Relaxed structures: amorphous Si64Al16B10Ca10 oxynitride with 28% N

A learned potential made each cell by melting and quenching, and DFT then relaxed it at 0 K.

A cell of the glass, with its volume free (Al6B4Ca4N16O43Si24), relaxed in r2SCAN+rVV10:
97
Lattice="10.5835 0 0 0 10.5835 0 0 0 10.5835" pbc="T T T"
N 0.031 1.681 0.043
O 4.07 7.723 0.086
B 6.75 5.099 0.211
Si 4.415 6.097 0.176
O 10.008 7.32 0.344
O 0.751 9.637 0.312
Al 7.067 0.15 0.544
Si 1.45 2.463 0.531
O 6.584 3.75 0.536
O 2.482 1.219 0.822
O 1.352 5.661 0.776
O 8.72 10.263 0.778
Si 10.231 0.198 0.927
N 6.001 6.139 0.976
O 3.813 5.32 1.498
O 1.648 3.24 1.943
Ca 2.721 9.157 1.927
O 6.228 0.763 1.958
Al 10.07 6.769 2.052
Si 1.317 4.834 2.183
O 8.404 7.342 2.179
Ca 4.175 2.326 2.417
Si 5.117 5.764 2.46
O 10.528 0.016 2.552
O 0.542 8.059 2.734
N 10.364 5.073 2.855
O 6.541 9.011 3.023
O 4.119 10.431 3.027
Si 5.719 10.409 3.217
O 5.628 4.472 3.269
O 4.539 7.032 3.34
O 2.275 5.287 3.395
Si 7.681 7.955 3.474
Si 10.444 9.28 3.586
O 7.025 6.66 4.217
N 8.976 8.706 4.362
Si 10.149 4.407 4.452
O 6.175 0.567 4.599
O 10.209 2.702 4.64
O 3.684 3.348 4.556
Si 2.702 4.683 4.829
B 4.345 7.065 4.778
O 0.896 9.678 4.77
Al 5.103 4.395 4.944
N 9.108 5.197 5.375
N 3.87 5.779 5.382
Si 7.657 5.875 5.538
N 1.224 4.257 5.631
N 4.736 8.114 5.608
B 5.726 0.975 5.836
O 1.917 1.444 5.778
Si 0.747 2.514 5.84
Si 8.962 8.332 6.063
N 6.388 4.837 6.172
O 6.382 2.145 6.296
Si 1.074 9.288 6.338
N 4.634 0.37 6.547
O 7.819 7.254 6.485
N 0.026 7.899 6.558
Si 4.233 9.288 6.639
O 2.592 9.164 6.788
O 8.505 9.724 6.834
Al 3.195 1.5 7.014
Si 6.75 3.478 7.134
B 1 4.258 7.169
O 3.547 3.185 7.331
O 0.4 10.412 7.311
Ca 4.881 6.42 7.382
N 0.417 2.959 7.516
O 8.235 3.749 7.7
Si 0.332 6.754 7.804
N 1.316 5.393 7.94
Si 9.504 10.313 7.954
O 4.722 8.706 8.237
O 9.469 6.207 8.305
O 9.186 1.217 8.456
O 5.871 3.437 8.555
O 2.729 0.95 8.654
Si 8.681 4.878 8.833
Si 10.153 2.423 9.001
Al 3.883 3.572 8.968
O 1.107 7.661 9.012
O 9.5 9.145 9.119
N 3.811 5.387 9.382
O 9.691 3.864 9.651
Al 1.913 5.258 9.705
N 7.427 5.565 9.673
Si 4.816 8.944 9.84
O 7.029 1.378 9.924
O 1.992 3.444 9.914
Si 6.105 2.646 10.024
Si 0.098 8.433 10.015
Si 3.451 1.011 10.063
N 4.471 2.333 10.295
O 6.318 9.272 10.346
O 3.939 10.119 10.493
Ca 7.813 7.629 10.581

A cell of the glass, with its volume free (Al6B4Ca4N18O44Si26), relaxed in r2SCAN+rVV10:
102
Lattice="10.6341 0 0 0 10.6341 0 0 0 10.6341" pbc="T T T"
N 0.269 0.071 0.032
N 6.735 10.549 0.137
Si 4.321 5.852 0.241
O 10.518 2.779 0.5
N 8.026 3.776 0.452
N 2.786 4.881 0.451
O 5.626 5.129 0.838
N 3.824 7.308 0.82
B 3.45 1.994 0.885
O 4.129 9.878 0.936
B 7.248 0.757 1.192
Si 9.097 2.675 1.295
Al 9.285 9.865 1.3
N 8.634 1.017 1.39
Si 7.109 4.792 1.468
Si 4.686 8.48 1.586
O 6.243 8.115 1.658
O 10.517 8.61 1.671
Ca 1.867 10.225 1.714
O 0.706 6.185 1.825
N 2.715 1.679 1.89
O 6.278 1.376 2.042
O 7.867 6.209 1.951
Si 2.025 5.143 2.063
Si 7.386 7.619 2.698
O 9.422 3.23 2.797
O 6.794 3.959 2.812
Si 0.435 7.569 2.751
O 1.876 8.308 3.022
N 8.318 9.058 2.961
N 1.694 3.862 3.116
O 4.331 8.631 3.214
Si 6.426 2.459 3.293
N 3.01 5.941 3.261
Al 2.931 2.469 3.498
Si 3.176 7.555 3.674
N 4.906 2.562 4.057
O 10.33 7.359 4.149
Si 9.367 2.559 4.263
O 10.42 1.285 4.404
Si 2.171 4.885 4.408
N 7.007 7.487 4.444
O 2.468 1.046 4.485
N 7.682 2.065 4.458
Si 7.875 8.971 4.599
O 5.362 5.391 4.805
Ca 4.553 0.004 4.91
O 3.167 3.857 5.189
Si 4.798 3.898 5.155
O 6.949 10.209 5.167
Si 1.07 0.726 5.291
O 3.144 7.692 5.257
O 9.738 3.652 5.394
O 1.254 5.607 5.435
N 1.031 9.661 5.5
Si 6.528 6.261 5.563
Al 10.608 8.145 5.683
Si 7.352 1.074 5.79
O 7.735 5.256 5.891
O 8.966 8.925 5.991
Si 2.319 8.755 6.203
O 5.951 1.3 6.603
Si 8.994 4.507 6.586
O 1.138 1.639 6.658
O 5.278 3.766 6.693
N 8.701 0.942 6.824
N 3.572 9.668 6.769
O 5.999 6.865 7.02
O 1.27 7.602 6.955
Al 1.056 5.634 7.18
O 9.936 5.686 7.197
Si 8.954 9.987 7.397
O 1.973 4.143 7.513
Si 5.242 2.434 7.613
N 3.612 1.844 7.69
Si 2.021 2.564 7.703
B 8.957 2.004 7.837
N 8.589 3.373 7.789
Si 3.497 0.152 7.993
O 10.323 9.595 8.127
O 7.691 9.56 8.269
Si 6.083 6.586 8.632
O 2.158 10.339 8.84
O 6.128 2.731 8.906
O 9.467 1.488 9.008
O 7.214 5.544 9.038
O 4.693 10.362 8.989
O 1.376 2.253 9.175
O 4.577 6.072 9.216
Al 7.502 3.803 9.256
O 1.084 5.639 9.281
Ca 3.458 8.309 9.38
Si 0.752 9.696 9.397
O 6.221 7.996 9.492
Si 7.284 9.245 9.823
O 1.182 8.234 9.874
Si 0.126 1.642 10.011
B 1.916 5.125 10.067
Al 5.032 0.399 10.543
Ca 10.074 6.954 10.486
O 4.297 1.999 10.561
O 8.619 8.745 10.615

A cell of the glass, with its volume free (Al7B4Ca4N17O45Si25), relaxed in r2SCAN+rVV10:
102
Lattice="10.7311 0 0 0 10.7311 0 0 0 10.7311" pbc="T T T"
N 9.109 3.504 0.024
Al 0.317 5.996 0.164
O 6.635 2.623 0.256
O 1.161 7.49 0.388
O 3.325 0.868 0.515
O 9.152 6.857 0.506
O 3.446 7.982 0.577
Si 10.676 3.125 0.689
Si 7.6 3.852 0.701
N 9.051 0.017 0.792
Ca 3.211 3.428 0.928
N 0.888 4.462 0.861
O 6.162 9.937 1.213
Si 2.592 0.321 1.918
Si 10.268 0.464 1.864
O 10.541 2.098 1.995
N 1.018 10.234 1.988
Si 8.954 7.394 2.135
Al 7.644 10.348 2.054
Si 3.607 8.317 2.171
O 4.899 2.602 2.304
N 7.4 3.856 2.382
O 8.03 8.618 2.443
O 3.661 9.922 2.4
O 10.478 7.653 2.49
O 4.87 7.476 2.745
O 7.161 1.136 2.771
N 2.572 1.742 2.804
Si 6.406 2.509 2.926
O 8.525 6.006 2.88
O 2.252 7.863 2.91
Si 0.885 8.716 2.919
B 7.823 4.889 3.213
O 9.476 0.192 3.305
Al 4.194 1.948 3.88
Si 1.619 2.381 4.014
B 5.227 7.679 4.05
O 1.115 3.919 4.163
O 5.812 2.641 4.475
O 6.342 7.038 4.542
O 0.518 8.918 4.474
O 7.601 4.704 4.585
Si 9.818 0.953 4.727
O 0.705 1.218 4.665
O 4.547 8.592 4.799
O 6.736 9.944 4.927
O 4.328 0.527 4.981
O 2.953 2.718 5.053
O 3.56 5.811 5.253
Ca 9.935 4.382 5.358
N 9.116 2.218 5.544
Al 2.455 4.442 5.532
Si 6.996 5.946 5.473
Si 5.147 9.953 5.462
N 9.529 10.354 5.898
Si 0.084 9.155 5.98
Si 7.811 10.073 6.144
O 8.389 6.268 6.232
Ca 7.002 2.908 6.254
O 1.051 4.869 6.545
O 5.972 5.271 6.501
Si 4.336 5.602 6.693
O 10.231 7.861 6.834
O 1.365 9.581 6.816
Ca 3.582 1.719 7.006
O 3.697 4.148 7.028
O 7.742 8.648 6.956
N 7.366 0.674 7.09
Al 9.349 1.272 7.189
N 5.057 9.861 7.175
Si 8.74 7.446 7.306
O 4.283 6.908 7.647
O 0.334 1.152 7.757
N 9.749 3.836 7.985
Si 0.586 4.474 8.049
Si 6.206 0.046 8.219
Al 4.111 8.552 8.205
O 1.68 3.311 8.531
Al 1.078 10.007 8.467
O 7.122 3.294 8.653
O 8.464 6.828 8.77
B 1.453 7.075 8.818
N 2.44 0.555 8.871
Si 1.245 1.804 8.941
N 5.177 1.323 8.956
O 8.939 1.453 9.038
N 0.752 5.954 8.971
Si 8.754 3.135 9.113
N 2.214 8.221 9.058
O 10.159 9.86 9.155
N 7.282 10.113 9.444
Si 5.761 2.821 9.611
N 4.663 9.563 9.696
Si 3.897 0.362 9.785
O 4.52 3.74 9.91
Si 8.886 10.649 9.852
Si 7.792 6.677 10.242
O 0.604 1.938 10.419
O 6.622 7.729 10.488
Si 6.167 9.316 10.493
B 2.3 7.927 10.578
O 7.17 5.261 10.701

A cell of the glass, with its volume free (Al6B4Ca4N18O44Si26), relaxed in r2SCAN+rVV10:
102
Lattice="10.9475 0 0 0 10.9475 0 0 0 10.9475" pbc="T T T"
O 3.551 1.95 0.083
O 0.601 5.63 0.206
O 3.555 4.862 0.64
N 5.486 0.649 0.876
O 3.413 8.866 0.996
Si 6.267 10.153 1.163
Al 8.927 4.612 1.443
O 7.832 10.311 1.443
Si 10.243 1.358 1.482
N 1.031 1.278 1.586
Al 4.038 1.6 1.764
Si 0.619 5.759 1.835
O 9.467 2.896 1.868
O 9.937 8.889 2.021
Si 3.267 4.614 2.137
O 7.424 4.522 2.293
O 1.089 7.255 2.275
O 10.09 5.491 2.386
O 5.524 9.408 2.407
Si 3.883 9.529 2.377
O 1.62 4.636 2.486
N 3.32 0.157 2.639
O 3.709 3.135 2.726
Al 8.851 10.081 2.795
Si 1.67 0.381 2.926
N 9.637 0.769 3.008
O 3.735 5.904 3.041
Si 0.198 8.421 2.983
O 1.037 9.8 3.262
Si 9.294 2.301 3.503
O 3.318 8.6 3.604
Si 7.315 4.313 3.865
Si 3.375 7.08 4.082
O 10.418 3.325 4.236
O 8.325 9.369 4.25
O 1.466 1.08 4.379
N 7.923 2.764 4.433
Ca 1.895 3.191 4.477
N 5.823 4.512 4.521
O 8.426 5.31 4.65
N 10.625 7.869 4.571
O 2.042 6.735 4.933
B 4.844 3.585 5.055
Si 9.75 4.545 5.134
O 4.623 7.093 5.126
O 4.873 2.205 5.162
Si 9.339 8.772 5.323
Si 5.128 5.652 5.584
N 3.875 4.429 5.737
Si 0.626 6.97 5.715
Ca 1.564 10.071 5.68
N 0.016 5.348 5.962
O 10.213 10.039 5.99
Si 8.02 2.5 6.165
O 8.638 1.062 6.342
B 5.486 1.678 6.284
O 9.365 3.614 6.596
N 8.471 8.076 6.591
O 5.154 0.502 6.803
O 6.178 6.021 6.767
N 6.518 2.641 6.95
Si 9.61 0.057 7.189
N 0.795 7.753 7.159
O 3.354 9.048 7.17
N 1.435 3.29 7.255
Si 0.029 4.259 7.306
Si 7.385 6.986 7.292
O 2.452 0.691 7.36
Al 3.066 4.356 7.351
O 10.849 1.02 7.599
Al 3.898 10.671 7.711
O 3.099 6.094 7.838
B 8.085 8.999 7.768
Si 1.334 1.685 8
O 8.194 5.897 8.221
Si 3.159 7.723 8.151
N 6.897 8.301 8.288
N 8.787 10.088 8.296
O 4.345 3.7 8.371
Si 5.842 3.048 8.492
B 0.651 7.74 8.531
O 10.759 4.812 8.77
O 1.87 8.063 9.227
O 5.688 1.68 9.3
O 6.684 4.106 9.415
O 10.535 7.343 9.395
N 4.283 7.939 9.426
O 4.039 10.665 9.504
O 1.361 1.815 9.601
Si 7.587 5.447 9.66
Si 5.94 8.097 9.663
Ca 4.391 5.524 9.873
Si 10.406 5.811 10.013
O 6.461 6.546 10.172
Al 2.957 9.234 10.339
Si 4.689 1.008 10.387
O 1.533 10.273 10.495
Ca 9.205 9.672 10.575
N 8.914 5.305 10.691
Si 0.909 0.767 10.802
O 6.374 9.174 10.775
N 10.122 0.773 10.887

A cell of the glass, with its volume free (Al7B4Ca4N17O45Si25), relaxed in r2SCAN+rVV10:
102
Lattice="10.8198 0 0 0 10.8198 0 0 0 10.8198" pbc="T T T"
O 9.212 4.255 0.017
O 9.803 8.91 0.008
N 1.231 10.433 0.147
O 7.217 10.505 0.124
Si 10.301 10.501 0.111
N 0.772 2.274 0.441
Al 9.404 6.092 0.398
O 0.485 5.416 0.54
B 4.708 1.317 0.567
O 3.358 1.356 0.813
Al 6.115 7.11 0.755
N 1.893 7.781 0.913
O 6.944 3.551 0.998
O 5.021 5.774 1.267
N 9.747 0.675 1.371
B 10.722 1.79 1.517
O 5.554 8.587 1.454
Si 1.088 6.538 1.601
Al 6.341 10.159 1.617
N 5.641 1.169 1.658
O 10.195 6.844 2.024
Si 6.548 2.468 2.14
Ca 3.673 7.754 2.548
Si 5.406 5.181 2.715
N 10.571 2.271 2.872
O 1.85 6.033 2.92
Si 9.27 1.125 3.006
O 6.723 6.155 2.977
O 7.832 1.995 3.061
O 5.786 3.607 3.106
O 2.054 0.94 3.249
N 6.871 10.11 3.411
O 4.44 10.285 3.444
O 4.252 5.593 3.732
Si 9.862 7.008 3.666
O 2.066 3.454 3.829
Si 1.12 2.185 3.935
O 2.225 9.177 3.871
N 8.468 7.903 3.983
Si 2.924 10.641 3.95
B 5.7 10.599 4.008
Al 2.643 5.01 4.199
O 9.782 5.461 4.198
N 9.394 10.768 4.261
Si 7.119 6.887 4.388
O 0.316 7.61 4.401
Si 8.123 9.583 4.457
O 5.726 0.622 5.137
Ca 6.731 3.062 5.209
O 5.96 7.689 5.16
Si 1.285 8.637 5.151
N 0.563 1.692 5.436
O 3.173 0.225 5.522
N 7.521 5.609 5.464
Si 10.513 0.258 5.597
Si 9.058 4.926 5.556
O 4.439 2.711 5.74
O 8.875 3.349 5.736
Si 4.427 1.14 5.991
N 2.825 5.132 6.042
O 7.699 9.475 6.031
O 2.435 7.899 6.068
N 0.594 9.771 6.091
B 6.733 5.66 6.732
Al 6.556 8.317 6.747
Al 4.137 4.117 6.823
O 5.812 4.661 6.8
O 9.518 0.605 6.94
O 9.895 5.362 6.914
Si 2.612 6.51 6.934
Ca 10.43 2.7 7.187
O 4.417 0.818 7.567
N 7.053 6.704 7.672
Ca 2.389 10.041 7.665
O 1.249 6.447 7.831
O 5.273 8.886 7.76
O 3.785 6.756 8.017
Si 10.784 5.644 8.223
O 9.155 8.949 8.224
Si 8.906 10.576 8.178
O 7.35 0.173 8.402
O 3.929 3.325 8.373
Si 4.049 1.807 8.83
O 0.235 4.192 8.901
Si 4.443 8.023 8.857
O 0.883 8.66 9.13
O 2.507 1.299 9.223
O 6.998 4.637 9.347
Si 6.939 6.309 9.317
Si 10.143 8.323 9.335
O 9.839 0.284 9.448
O 10.008 6.643 9.358
N 3.397 9.041 9.636
Si 6.868 0.807 9.842
O 7.835 2.171 9.831
O 5.507 7.118 9.819
N 5.208 1.357 10.012
Si 7.709 3.663 10.418
Si 1.967 8.881 10.474
Al 0.175 3.849 10.635
Si 1.971 1.133 10.8
N 7.742 6.705 10.801

A cell of the glass, with its volume free (Al6B3Ca4N17O44Si26), relaxed in r2SCAN+rVV10:
100
Lattice="10.6525 0 0 0 10.6525 0 0 0 10.6525" pbc="T T T"
O 3.222 1.166 0.16
B 6.106 3.357 0.179
Si 8.06 9.124 0.309
O 7.075 4.307 0.485
O 8.949 2.45 0.574
Si 8.695 4.071 0.65
O 0.859 5.562 0.6
Si 9.669 1.012 0.791
Si 4.726 1.154 0.753
O 3.525 4.818 0.808
O 1.212 8.182 0.853
O 8.589 10.492 0.971
O 5.234 6.811 1.091
N 5.456 2.654 1.218
O 6.791 8.601 1.199
Si 1.992 5.117 1.607
B 6.399 7.402 1.633
Si 4.241 5.818 1.923
O 4.886 0.227 2.04
O 9.302 4.69 1.967
O 10.627 0.989 2.102
O 3.192 8.941 2.2
O 1.796 3.662 2.267
Si 1.903 7.932 2.343
N 2.737 6.404 2.478
O 7.043 6.708 2.595
Si 5.432 3.241 2.807
O 5.039 4.875 2.973
Si 4.257 9.838 3.025
O 7.855 0.766 3.484
O 4.285 2.409 3.52
O 6.9 3.265 3.485
O 8.489 8.754 3.535
Al 9.794 4.475 3.605
Si 10.618 1.434 3.684
Al 2.638 2.898 3.672
N 0.854 8.006 3.691
O 5.519 9.108 3.727
Si 7.827 7.289 3.892
N 9.537 2.705 3.973
O 9.134 6.279 4.01
O 1.447 1.733 4.17
Si 7.929 2.241 4.208
O 3.389 10.478 4.191
Si 8.425 10.158 4.325
O 10.087 10.59 4.532
N 0.53 5.129 4.624
Si 0.052 6.76 4.595
O 3.003 4.19 4.852
N 6.785 7.459 5.209
Al 0.53 9.12 5.194
Si 6.057 9.011 5.292
Ca 4.843 5.375 5.608
Si 1.702 4.604 5.731
N 7.404 10.077 5.696
Si 3.304 10.219 5.769
N 7.551 2.209 5.851
N 10.416 7.628 6.012
O 7.326 5.104 6.057
O 1.863 9.636 6.124
N 4.606 9.16 6.242
O 3.354 1.089 6.349
O 1.504 3.225 6.631
O 2.2 5.895 6.617
Si 7.168 3.634 6.695
Si 7.673 0.76 6.87
Al 7.133 6.726 6.871
O 5.549 3.587 6.975
Si 2.348 1.973 7.247
O 10.041 5.176 7.376
Si 10.063 6.876 7.516
N 9.173 0.662 7.599
N 5.466 6.838 7.633
Si 4.544 8.227 7.724
N 6.262 0.836 7.864
N 8.479 7.289 7.967
O 1.316 0.982 8.063
O 8.016 3.612 8.092
Al 5.182 2.327 8.16
Si 2.122 6.467 8.189
O 3.012 7.861 8.208
O 3.421 2.507 8.34
Si 10.365 1.252 8.508
Si 9.484 4.152 8.502
N 0.614 7.052 8.722
O 10.506 2.906 8.774
O 4.761 9.376 8.913
O 2.809 5.297 9.035
B 8.353 8.109 9.121
Si 6.136 10.3 9.071
N 7.44 9.255 9.36
Ca 4.974 5.553 9.476
O 5.613 3.318 9.572
O 9.323 4.813 9.983
Ca 2.203 9.907 9.956
O 10.599 0.695 10.112
Ca 2.237 3.246 10.078
O 5.811 0.532 10.385
N 9.126 7.926 10.402
Al 0.131 7.079 10.521
